Relaxed structures: R-3m PdCoO2(01-12) on P42/mnm GeO2(110)

1 cell of PdCoO2(01-12) on 1 of GeO2(110), with [2-1-10] along [001]; the film is strained by +2.1% and +1.5% in the plane and −1.3% along its normal. The learned potential PET-MAD placed the film on the substrate, for up to three pairs of terminations. DFT then relaxed up to 6 Å on each side of the interface, with the rest of the substrate held and the rest of the film rigid, and the same atoms of each slab alone.

The interface (5 Co, 12 Ge, 34 O and 5 Pd atoms), relaxed in r2SCAN+rVV10:
56
Lattice="2.8753 0 0 0 6.2219 0 0 0 43.2" pbc="T T F"
O 2.872 0.003 6.981
O 1.437 1.957 8.079
O 1.436 4.259 8.07
Ge 1.435 6.22 8.055
Ge 2.874 3.109 8.365
O 0 6.217 9.421
O 2.875 3.111 10.162
O 1.437 1.223 11.347
Ge 2.875 6.221 11.293
Ge 1.437 3.11 11.402
O 1.438 4.997 11.351
O 0 3.111 12.558
O 0 0 13.249
Ge 1.438 0 14.459
O 1.438 1.901 14.459
Ge 0 3.111 14.459
O 1.438 4.321 14.459
O 0 0 15.669
O 0 3.111 16.36
Ge 0 0 17.57
O 1.438 1.21 17.57
Ge 1.438 3.111 17.57
O 1.438 5.012 17.57
O 0 3.111 18.78
O 0 0 19.471
O 1.438 1.897 20.608
Ge 0 3.101 20.647
Ge 1.438 0.011 20.695
O 1.438 4.33 20.701
O 0.001 0.066 21.94
O 2.873 2.966 22.497
Ge 1.435 3.07 23.725
O 1.437 4.969 23.713
Ge 2.874 6.122 23.877
O 1.437 1.137 24.11
O 2.873 3.132 24.832
O 2.874 5.995 25.855
Co 1.437 0.915 26.453
Pd 2.874 4.041 26.692
O 2.874 2.032 27.06
O 1.437 0.391 28.279
Co 2.875 1.526 28.839
Pd 1.437 4.672 28.866
O 1.437 2.682 29.341
O 2.875 1.047 30.667
Co 1.437 2.206 31.161
Pd 0 5.315 31.159
O 0 3.357 31.655
O 1.438 1.753 32.989
Co 2.874 2.901 33.491
Pd 1.438 6.017 33.452
O 1.438 4.056 33.951
O 2.875 2.486 35.362
Pd 0 0.465 35.72
Co 1.437 3.725 35.753
O 2.874 4.784 36.246

The strained slab of R-3m PdCoO2(01-12) alone (5 Co, 10 O and 5 Pd atoms), relaxed in r2SCAN+rVV10:
20
Lattice="2.8753 0 0 0 6.2219 0 0 0 24" pbc="T T F"
O 0 5.871 6.912
Co 1.437 0.712 7.41
Pd 2.875 3.964 7.433
O 2.875 1.948 7.822
O 1.437 0.373 9.214
Co 2.875 1.533 9.673
Pd 1.437 4.642 9.704
O 1.437 2.687 10.171
O 2.875 1.077 11.513
Co 1.437 2.232 12.002
Pd 0 5.341 11.999
O 0 3.383 12.495
O 1.438 1.778 13.83
Co 2.874 2.927 14.331
Pd 1.438 6.042 14.293
O 1.438 4.081 14.791
O 2.875 2.512 16.202
Pd 0 0.491 16.56
Co 1.437 3.751 16.594
O 2.874 4.809 17.087
